Relaxed structures: amorphous Si0.9Dy0.1O1.95 on 4H-SiC

The learned potential PET-MAD made the insulator by melting and quenching. DFT then relaxed each cell, the stacks only partly.

A periodic stack with two interfaces, and hydrogen caps where the channel is cut (C120Dy4H24O82Si152), relaxed in r2SCAN:
382
Lattice="9.2284 5.328 0 -9.2284 5.328 0 0 0 45.1947" pbc="T T T"
Si -0.024 5.353 0.021
Si 6.167 5.356 0.031
Si -4.61 7.987 0.025
Si -4.599 2.67 0.086
Si -1.531 2.664 0.104
Si -1.571 7.998 0.107
C 0.008 1.773 0.618
C 3.057 1.776 0.556
C 4.629 4.442 0.609
C -4.62 4.459 0.599
C -1.551 4.453 0.61
C 1.542 4.472 0.58
C 7.684 4.452 0.641
C 3.074 7.096 0.585
C 1.539 9.739 0.557
C -3.067 1.784 0.716
C -3.095 7.104 0.715
C -0.021 7.11 0.661
Si 0.006 1.773 2.507
Si 3.07 1.773 2.478
Si -4.615 4.449 2.505
Si -1.541 4.444 2.519
Si 1.542 4.446 2.488
Si 4.617 4.439 2.509
Si 7.688 4.444 2.525
Si 0 7.104 2.532
Si 3.072 7.099 2.5
Si 1.541 9.759 2.484
Si -3.072 1.773 2.559
Si -3.083 7.1 2.552
C -1.538 0.888 3.142
C 1.538 0.888 3.142
C -6.152 3.552 3.142
C -3.076 3.552 3.142
C 0 3.552 3.142
C 3.076 3.552 3.142
C 6.152 3.552 3.142
C -4.614 6.216 3.142
C -1.538 6.216 3.142
C 1.538 6.216 3.142
C 4.614 6.216 3.142
C 0 8.88 3.142
Si -1.538 0.888 5.036
Si 1.538 0.888 5.036
Si -6.152 3.552 5.036
Si -3.076 3.552 5.036
Si 0 3.552 5.036
Si 3.076 3.552 5.036
Si 6.152 3.552 5.036
Si -4.614 6.216 5.036
Si -1.538 6.216 5.036
Si 1.538 6.216 5.036
Si 4.614 6.216 5.036
Si 0 8.88 5.036
C -3.076 1.776 5.666
C 0 1.776 5.666
C 3.076 1.776 5.666
C -7.69 4.44 5.666
C -4.614 4.44 5.666
C -1.538 4.44 5.666
C 1.538 4.44 5.666
C 4.614 4.44 5.666
C 7.69 4.44 5.666
C -3.076 7.104 5.666
C 0 7.104 5.666
C 3.076 7.104 5.666
Si -3.076 1.776 7.554
Si 0 1.776 7.554
Si 3.076 1.776 7.554
Si -7.69 4.44 7.554
Si -4.614 4.44 7.554
Si -1.538 4.44 7.554
Si 1.538 4.44 7.554
Si 4.614 4.44 7.554
Si 7.69 4.44 7.554
Si -3.076 7.104 7.554
Si 0 7.104 7.554
Si 3.076 7.104 7.554
C 0 0 8.178
C -4.614 2.664 8.178
C -1.538 2.664 8.178
C 1.538 2.664 8.178
C 4.614 2.664 8.178
C -6.152 5.328 8.178
C -3.076 5.328 8.178
C 0 5.328 8.178
C 3.076 5.328 8.178
C 6.152 5.328 8.178
C -1.538 7.992 8.178
C 1.538 7.992 8.178
Si 0 0 10.071
Si -4.614 2.664 10.071
Si -1.538 2.664 10.071
Si 1.538 2.664 10.071
Si 4.614 2.664 10.071
Si -6.152 5.328 10.071
Si -3.076 5.328 10.071
Si 0 5.328 10.071
Si 3.076 5.328 10.071
Si 6.152 5.328 10.071
Si -1.538 7.992 10.071
Si 1.538 7.992 10.071
C -3.076 1.776 10.702
C 0 1.776 10.702
C 3.076 1.776 10.702
C -7.69 4.44 10.702
C -4.614 4.44 10.702
C -1.538 4.44 10.702
C 1.538 4.44 10.702
C 4.614 4.44 10.702
C 7.69 4.44 10.702
C -3.076 7.104 10.702
C 0 7.104 10.702
C 3.076 7.104 10.702
H -3.076 1.776 11.772
H 0 1.776 11.772
H 3.076 1.776 11.772
H -7.69 4.44 11.772
H -4.614 4.44 11.772
H -1.538 4.44 11.772
H 1.538 4.44 11.772
H 4.614 4.44 11.772
H 7.69 4.44 11.772
H -3.076 7.104 11.772
H 0 7.104 11.772
H 3.076 7.104 11.772
H -3.076 1.776 15.632
H 0 1.776 15.632
H 3.076 1.776 15.632
H -7.69 4.44 15.632
H -4.614 4.44 15.632
H -1.538 4.44 15.632
H 1.538 4.44 15.632
H 4.614 4.44 15.632
H 7.69 4.44 15.632
H -3.076 7.104 15.632
H 0 7.104 15.632
H 3.076 7.104 15.632
C -3.076 1.776 16.702
C 0 1.776 16.702
C 3.076 1.776 16.702
C -7.69 4.44 16.702
C -4.614 4.44 16.702
C -1.538 4.44 16.702
C 1.538 4.44 16.702
C 4.614 4.44 16.702
C 7.69 4.44 16.702
C -3.076 7.104 16.702
C 0 7.104 16.702
C 3.076 7.104 16.702
Si 0 0 17.333
Si -4.614 2.664 17.333
Si -1.538 2.664 17.333
Si 1.538 2.664 17.333
Si 4.614 2.664 17.333
Si -6.152 5.328 17.333
Si -3.076 5.328 17.333
Si 0 5.328 17.333
Si 3.076 5.328 17.333
Si 6.152 5.328 17.333
Si -1.538 7.992 17.333
Si 1.538 7.992 17.333
C 0 0 19.227
C -4.614 2.664 19.227
C -1.538 2.664 19.227
C 1.538 2.664 19.227
C 4.614 2.664 19.227
C -6.152 5.328 19.227
C -3.076 5.328 19.227
C 0 5.328 19.227
C 3.076 5.328 19.227
C 6.152 5.328 19.227
C -1.538 7.992 19.227
C 1.538 7.992 19.227
Si -3.076 1.776 19.85
Si 0 1.776 19.85
Si 3.076 1.776 19.85
Si -7.69 4.44 19.85
Si -4.614 4.44 19.85
Si -1.538 4.44 19.85
Si 1.538 4.44 19.85
Si 4.614 4.44 19.85
Si 7.69 4.44 19.85
Si -3.076 7.104 19.85
Si 0 7.104 19.85
Si 3.076 7.104 19.85
C -3.076 1.776 21.738
C 0 1.776 21.738
C 3.076 1.776 21.738
C -7.69 4.44 21.738
C -4.614 4.44 21.738
C -1.538 4.44 21.738
C 1.538 4.44 21.738
C 4.614 4.44 21.738
C 7.69 4.44 21.738
C -3.076 7.104 21.738
C 0 7.104 21.738
C 3.076 7.104 21.738
Si -1.538 0.888 22.369
Si 1.538 0.888 22.369
Si -6.152 3.552 22.369
Si -3.076 3.552 22.369
Si 0 3.552 22.369
Si 3.076 3.552 22.369
Si 6.152 3.552 22.369
Si -4.614 6.216 22.369
Si -1.538 6.216 22.369
Si 1.538 6.216 22.369
Si 4.614 6.216 22.369
Si 0 8.88 22.369
C -1.538 0.888 24.262
C 1.538 0.888 24.262
C -6.152 3.552 24.262
C -3.076 3.552 24.262
C 0 3.552 24.262
C 3.076 3.552 24.262
C 6.152 3.552 24.262
C -4.614 6.216 24.262
C -1.538 6.216 24.262
C 1.538 6.216 24.262
C 4.614 6.216 24.262
C 0 8.88 24.262
Si -0.004 1.778 24.863
Si -7.686 4.446 24.904
Si -4.608 4.436 24.857
Si -1.527 4.448 24.885
Si 1.53 4.419 24.893
Si 4.608 4.44 24.893
Si -6.145 7.104 24.903
Si -3.075 7.101 24.895
Si 0.015 7.108 24.899
Si 3.07 7.098 24.917
Si 6.156 7.094 24.901
Si -1.547 9.757 24.893
C -0.025 1.766 26.705
C -4.588 4.415 26.704
C 1.514 4.362 26.78
C 4.588 4.437 26.772
C -7.681 4.478 26.82
C -1.502 4.471 26.768
C -6.122 7.096 26.817
C -3.071 7.09 26.797
C 0.055 7.118 26.792
C 6.162 7.073 26.802
C -1.567 9.719 26.787
C 3.059 7.083 26.851
Si -3.049 5.304 27.338
Si 9.162 5.342 27.328
Si 1.507 2.55 27.413
Si -1.527 2.681 27.394
Si 4.635 2.68 27.428
Si -6.082 5.318 27.388
Si 0.051 5.345 27.402
Si 3.021 5.261 27.403
Si 6.124 5.292 27.433
Si -1.505 7.935 27.405
Si 4.629 7.968 27.358
Si 1.558 8.056 27.496
O 8.927 5.482 28.933
O 1.422 2.16 29.026
O -1.474 2.82 28.972
O -4.575 2.864 28.985
O -3.116 5.13 29.016
O 2.784 5.06 29.016
O -5.743 5.224 29.021
O -1.402 7.706 29.01
O 4.746 2.813 29.063
O 5.972 5.138 29.065
O 0.228 5.459 29.068
O 1.626 8.287 29.136
Si -4.471 4.374 29.579
Si 0.555 1.105 29.937
Si 5.397 3.956 30.042
Si 1.545 5.123 30.102
Si -1.371 7.747 30.632
Si 1.431 9.001 30.619
Dy -1.299 4.078 30.667
O -7.813 5.3 30.699
O -0.351 1.851 31.047
O 0.803 4.054 30.997
O -2.659 8.659 30.954
O 4.326 4.46 31.117
O 0.025 8.398 31.149
O -4.182 4.191 31.159
O 2.231 6.066 31.256
O -1.48 6.312 31.423
O 2.634 8.681 31.642
O 4.585 6.967 31.875
Si 3.649 5.653 31.955
Si -5.072 3.179 32.157
Si -0.746 1.775 32.624
O 7.776 5.675 32.725
O -1.743 3.065 32.823
O 3.47 5.112 33.481
O 0.54 1.83 33.568
O -1.783 8.526 33.615
O -4.736 3.507 33.666
Dy -1.48 6.547 33.653
Si 7.393 4.735 33.979
O -3.509 5.912 34.224
O 5.911 5.269 34.367
O -6.353 6.596 34.527
Si 4.473 4.575 34.643
O 4.712 2.976 34.688
Dy -2.939 3.739 34.69
Si 1.459 1.99 34.887
O -0.86 4.797 34.929
Si -4.781 6.733 34.945
O 8.425 5.043 35.147
O 1.557 3.587 35.187
Si 0.441 4.541 35.897
O 4.051 5.083 36.122
O 0.713 1.407 36.206
O 1.17 5.97 36.217
O 1.582 9.724 36.258
O -4.719 6.118 36.449
Si 0.163 10.536 36.419
O -0.444 7.908 36.675
O -5.351 3.35 36.939
O 6.286 4.111 37.098
O -3.03 4.173 37.148
O 5.734 6.791 37.187
O -0.069 3.886 37.294
Si 5.157 5.221 37.307
O -2.471 6.982 37.327
Si 0.66 6.979 37.402
Si -6.769 3.915 37.508
Si -3.493 5.821 37.502
Si -1.632 8.597 37.65
Si -4.003 2.915 37.711
O -0.641 10.089 37.73
O 1.781 7.907 38.122
O -6.6 5.103 38.614
O 0.044 6.102 38.6
O 4.424 4.92 38.724
Si 0.27 4.504 38.777
O 3.552 2.367 38.891
O 1.878 4.328 38.971
O -4.111 5.643 38.99
O -4.263 2.777 39.275
O -1.591 8.286 39.257
Si 3.347 3.891 39.387
Si -5.606 6.153 39.373
O -0.543 3.944 40.001
Si 4.695 7.817 40.818
Si -1.496 8.165 40.826
O 3.487 3.976 41.027
O -5.885 6.163 40.969
O 3.833 6.513 41.177
O -0.086 1.337 41.371
O -5.3 3.743 41.428
O -0.312 7.199 41.4
O -2.869 7.466 41.42
O -1.243 9.627 41.447
O -3.065 2.198 41.489
O 1.408 9.8 41.601
O 1.503 5.504 41.742
Si -6.299 4.904 41.906
Si 3.108 5.277 41.902
Dy -0.078 3.307 41.972
Si -0.007 10.535 41.953
Si 0.574 6.574 42.555
Si -3.067 7.208 42.989
Si -3.043 1.859 43.054
O 1.399 2.822 43.513
O -6.116 5.239 43.483
O 3.332 5.259 43.506
O -3.092 5.648 43.543
O 1.374 7.621 43.522
O -1.69 2.643 43.613
O -0.174 5.473 43.552
O 6.228 5.651 43.583
O -4.395 7.93 43.588
O -0.07 10.575 43.585
O -4.361 2.581 43.666
O -1.74 7.902 43.68
Si 1.518 2.694 45.091
Si -6.161 5.319 45.112
Si 3.115 5.312 45.135
Si -3.09 5.371 45.189
Si 1.506 7.935 45.159
Si -0.008 10.646 45.18

A periodic stack with two interfaces, and hydrogen caps where the channel is cut (C120Dy4H24O82Si152), relaxed in r2SCAN:
382
Lattice="9.2284 5.328 0 -9.2284 5.328 0 0 0 46.1274" pbc="T T T"
Si 4.654 2.687 0.024
Si -9.198 5.329 0.032
Si 3.06 5.307 0.002
Si 4.623 7.949 0.035
Si 1.562 2.662 0.068
Si -6.17 5.354 0.132
Si -1.528 7.988 0.061
C -3.019 1.757 0.509
C -1.59 4.419 0.477
C -4.631 4.413 0.64
C 1.507 4.449 0.605
C 4.615 4.456 0.627
C -3.07 7.074 0.64
C 0.038 7.115 0.569
C -1.518 9.774 0.636
C 0.026 1.771 0.674
C 3.113 1.814 0.668
C 3.089 7.073 0.654
C 1.538 9.764 0.668
Si -3.057 1.769 2.472
Si -0.001 1.776 2.528
Si 3.086 1.788 2.539
Si -4.611 4.435 2.52
Si -1.555 4.431 2.455
Si 1.53 4.443 2.507
Si 4.615 4.445 2.512
Si 7.694 4.445 2.516
Si -3.078 7.09 2.515
Si 0.011 7.106 2.495
Si 3.076 7.096 2.523
Si 1.534 9.764 2.537
C -1.538 0.888 3.142
C 1.538 0.888 3.142
C -6.152 3.552 3.142
C -3.076 3.552 3.142
C 0 3.552 3.142
C 3.076 3.552 3.142
C 6.152 3.552 3.142
C -4.614 6.216 3.142
C -1.538 6.216 3.142
C 1.538 6.216 3.142
C 4.614 6.216 3.142
C 0 8.88 3.142
Si -1.538 0.888 5.036
Si 1.538 0.888 5.036
Si -6.152 3.552 5.036
Si -3.076 3.552 5.036
Si 0 3.552 5.036
Si 3.076 3.552 5.036
Si 6.152 3.552 5.036
Si -4.614 6.216 5.036
Si -1.538 6.216 5.036
Si 1.538 6.216 5.036
Si 4.614 6.216 5.036
Si 0 8.88 5.036
C -3.076 1.776 5.666
C 0 1.776 5.666
C 3.076 1.776 5.666
C -7.69 4.44 5.666
C -4.614 4.44 5.666
C -1.538 4.44 5.666
C 1.538 4.44 5.666
C 4.614 4.44 5.666
C 7.69 4.44 5.666
C -3.076 7.104 5.666
C 0 7.104 5.666
C 3.076 7.104 5.666
Si -3.076 1.776 7.554
Si 0 1.776 7.554
Si 3.076 1.776 7.554
Si -7.69 4.44 7.554
Si -4.614 4.44 7.554
Si -1.538 4.44 7.554
Si 1.538 4.44 7.554
Si 4.614 4.44 7.554
Si 7.69 4.44 7.554
Si -3.076 7.104 7.554
Si 0 7.104 7.554
Si 3.076 7.104 7.554
C 0 0 8.178
C -4.614 2.664 8.178
C -1.538 2.664 8.178
C 1.538 2.664 8.178
C 4.614 2.664 8.178
C -6.152 5.328 8.178
C -3.076 5.328 8.178
C 0 5.328 8.178
C 3.076 5.328 8.178
C 6.152 5.328 8.178
C -1.538 7.992 8.178
C 1.538 7.992 8.178
Si 0 0 10.071
Si -4.614 2.664 10.071
Si -1.538 2.664 10.071
Si 1.538 2.664 10.071
Si 4.614 2.664 10.071
Si -6.152 5.328 10.071
Si -3.076 5.328 10.071
Si 0 5.328 10.071
Si 3.076 5.328 10.071
Si 6.152 5.328 10.071
Si -1.538 7.992 10.071
Si 1.538 7.992 10.071
C -3.076 1.776 10.702
C 0 1.776 10.702
C 3.076 1.776 10.702
C -7.69 4.44 10.702
C -4.614 4.44 10.702
C -1.538 4.44 10.702
C 1.538 4.44 10.702
C 4.614 4.44 10.702
C 7.69 4.44 10.702
C -3.076 7.104 10.702
C 0 7.104 10.702
C 3.076 7.104 10.702
H -3.076 1.776 11.772
H 0 1.776 11.772
H 3.076 1.776 11.772
H -7.69 4.44 11.772
H -4.614 4.44 11.772
H -1.538 4.44 11.772
H 1.538 4.44 11.772
H 4.614 4.44 11.772
H 7.69 4.44 11.772
H -3.076 7.104 11.772
H 0 7.104 11.772
H 3.076 7.104 11.772
H -3.076 1.776 15.632
H 0 1.776 15.632
H 3.076 1.776 15.632
H -7.69 4.44 15.632
H -4.614 4.44 15.632
H -1.538 4.44 15.632
H 1.538 4.44 15.632
H 4.614 4.44 15.632
H 7.69 4.44 15.632
H -3.076 7.104 15.632
H 0 7.104 15.632
H 3.076 7.104 15.632
C -3.076 1.776 16.702
C 0 1.776 16.702
C 3.076 1.776 16.702
C -7.69 4.44 16.702
C -4.614 4.44 16.702
C -1.538 4.44 16.702
C 1.538 4.44 16.702
C 4.614 4.44 16.702
C 7.69 4.44 16.702
C -3.076 7.104 16.702
C 0 7.104 16.702
C 3.076 7.104 16.702
Si 0 0 17.333
Si -4.614 2.664 17.333
Si -1.538 2.664 17.333
Si 1.538 2.664 17.333
Si 4.614 2.664 17.333
Si -6.152 5.328 17.333
Si -3.076 5.328 17.333
Si 0 5.328 17.333
Si 3.076 5.328 17.333
Si 6.152 5.328 17.333
Si -1.538 7.992 17.333
Si 1.538 7.992 17.333
C 0 0 19.227
C -4.614 2.664 19.227
C -1.538 2.664 19.227
C 1.538 2.664 19.227
C 4.614 2.664 19.227
C -6.152 5.328 19.227
C -3.076 5.328 19.227
C 0 5.328 19.227
C 3.076 5.328 19.227
C 6.152 5.328 19.227
C -1.538 7.992 19.227
C 1.538 7.992 19.227
Si -3.076 1.776 19.85
Si 0 1.776 19.85
Si 3.076 1.776 19.85
Si -7.69 4.44 19.85
Si -4.614 4.44 19.85
Si -1.538 4.44 19.85
Si 1.538 4.44 19.85
Si 4.614 4.44 19.85
Si 7.69 4.44 19.85
Si -3.076 7.104 19.85
Si 0 7.104 19.85
Si 3.076 7.104 19.85
C -3.076 1.776 21.738
C 0 1.776 21.738
C 3.076 1.776 21.738
C -7.69 4.44 21.738
C -4.614 4.44 21.738
C -1.538 4.44 21.738
C 1.538 4.44 21.738
C 4.614 4.44 21.738
C 7.69 4.44 21.738
C -3.076 7.104 21.738
C 0 7.104 21.738
C 3.076 7.104 21.738
Si -1.538 0.888 22.369
Si 1.538 0.888 22.369
Si -6.152 3.552 22.369
Si -3.076 3.552 22.369
Si 0 3.552 22.369
Si 3.076 3.552 22.369
Si 6.152 3.552 22.369
Si -4.614 6.216 22.369
Si -1.538 6.216 22.369
Si 1.538 6.216 22.369
Si 4.614 6.216 22.369
Si 0 8.88 22.369
C -1.538 0.888 24.262
C 1.538 0.888 24.262
C -6.152 3.552 24.262
C -3.076 3.552 24.262
C 0 3.552 24.262
C 3.076 3.552 24.262
C 6.152 3.552 24.262
C -4.614 6.216 24.262
C -1.538 6.216 24.262
C 1.538 6.216 24.262
C 4.614 6.216 24.262
C 0 8.88 24.262
Si 0.002 1.771 24.857
Si 3.073 1.775 24.889
Si -7.69 4.443 24.894
Si -4.621 4.437 24.867
Si -1.535 4.444 24.892
Si 1.54 4.444 24.896
Si 4.612 4.441 24.926
Si -3.075 7.109 24.896
Si 3.068 7.111 24.896
Si 6.148 7.099 24.86
Si -1.536 9.759 24.902
Si -0.001 7.095 24.952
C -0.006 1.769 26.715
C -4.63 4.438 26.725
C 6.138 7.093 26.708
C 3.056 1.775 26.785
C -1.537 4.44 26.809
C 1.548 4.438 26.782
C -7.697 4.459 26.796
C -3.086 7.113 26.777
C 3.056 7.134 26.76
C -1.535 9.742 26.803
C 4.601 4.448 26.917
C -0.01 7.078 26.906
Si -1.559 2.643 27.287
Si -3.099 5.318 27.324
Si 0 0.005 27.356
Si 1.508 2.656 27.371
Si -6.151 5.315 27.373
Si 3.035 5.405 27.425
Si 6.177 5.351 27.398
Si -4.634 7.961 27.435
Si 4.611 7.992 27.372
Si 0.023 5.275 27.496
Si -1.566 7.97 27.528
Si 1.539 8.023 27.512
O -1.509 2.445 28.92
O 1.351 2.637 29.01
O -4.512 2.667 28.958
O -3.293 5.369 28.955
O 6.434 5.524 29.041
O 2.859 5.661 29.031
O -0.11 0.157 29.061
O 0.131 4.958 29.13
O -5.99 5.394 29.067
O -4.694 7.655 29.09
O -1.746 7.97 29.14
O 1.561 8.26 29.077
Si -1.45 0.953 29.585
Si -4.587 6.094 29.602
Si 0.716 3.726 30.055
Si 2.765 5.604 30.637
Si -1.729 8.021 30.822
Dy 1.44 9.649 30.779
O 2.095 4.137 30.905
Dy 5.248 7.498 30.887
O -1.704 1.258 31.13
O -0.257 3.259 31.193
O 4.277 5.489 31.195
O -4.358 5.965 31.188
O -0.44 8.843 31.242
O -1.716 6.419 31.308
O -3.105 8.58 31.449
O -5.726 3.357 31.547
O 2.026 6.639 31.642
O -2.548 3.907 31.767
Si -2.897 5.518 31.913
Dy 4.141 3.423 32.067
Si -1.404 2.562 32.208
O -7.774 6.064 32.196
Si 2.786 7.728 32.634
O -2.835 1.903 33.042
O 1.61 8.59 33.281
O -0.402 2.225 33.443
O -3.3 5.839 33.445
Si 0.688 1.005 33.58
O 3.913 7.214 33.662
O 3.181 4.211 33.791
O -0.128 10.312 34.084
Si 5.417 7.441 34.301
O -0.628 7.673 34.422
Si 0.476 8.87 34.423
O 0.935 5.593 34.607
O 1.656 1.367 34.84
O -3.602 3.603 34.852
Si -3.168 5.144 34.907
Si 2.31 4.789 35.012
O -1.618 5.312 35.324
Si -0.351 6.311 35.295
O 5.613 6.432 35.549
O -4.201 5.827 35.912
O 3.125 5.864 35.929
O 1.254 8.799 35.86
O 1.874 3.664 36.069
Si 1.669 2.082 36.299
Si 4.566 5.817 36.63
O -0.122 6.822 36.827
O 4.94 4.291 37.006
O -6.258 6.877 37.133
O 0.396 1.961 37.248
Si -4.817 6.213 37.346
Si 0.83 8.076 37.261
O 4.513 6.653 38.032
O -3.758 7.256 37.989
O 2.025 7.411 38.087
O 0.205 9.211 38.202
Si 5.509 3.502 38.299
O -4.968 4.942 38.345
O 6.936 4.102 38.633
Si 3.25 6.984 39.007
Dy 0.009 2.53 39.205
Si -0.856 9.77 39.286
O 4.604 3.697 39.63
O -1.405 4.091 39.603
O -0.683 0.648 39.662
O 2.819 5.582 39.808
Si -5.206 4.517 39.898
O 3.609 8.264 39.946
O 2.309 2.818 40.529
Si 3.349 4.175 40.462
O -6.438 5.505 40.462
O -2.092 6.62 40.501
O -0.715 8.898 40.648
O -3.804 4.704 40.708
Si -2.187 4.984 40.663
Si -6.749 6.741 41.485
Si -1.503 7.781 41.465
O 3.69 4.434 42.027
O -1.46 4.702 42.143
O 1.024 1.428 42.315
O -2.726 8.508 42.309
O 1.213 4.985 42.436
O -0.417 7.075 42.443
O -5.46 6.694 42.494
O 3.046 6.911 42.518
O -5.506 4.107 42.754
Si 2.716 5.377 42.915
Si -0.266 5.527 42.866
Si -5.07 5.484 43.531
Si 3.261 8.108 43.56
Si 0.382 1.632 43.836
Si -2.985 8.783 43.87
O -1.034 2.407 44.336
O 6.202 5.004 44.432
O -3.63 5.433 44.361
O 0.168 0.159 44.518
O 2.987 5.224 44.497
O -0.224 5.391 44.469
O 4.535 7.846 44.541
O -4.35 8.117 44.513
O 1.908 8.15 44.497
O 1.521 2.551 44.56
O -1.701 8.066 44.579
O -6.22 5.505 44.657
Si -1.438 2.614 45.974
Si -3.185 5.335 46.008
Si -0.043 5.338 46.075
Si 6.17 5.288 46.072
Si 1.613 8.019 46.116
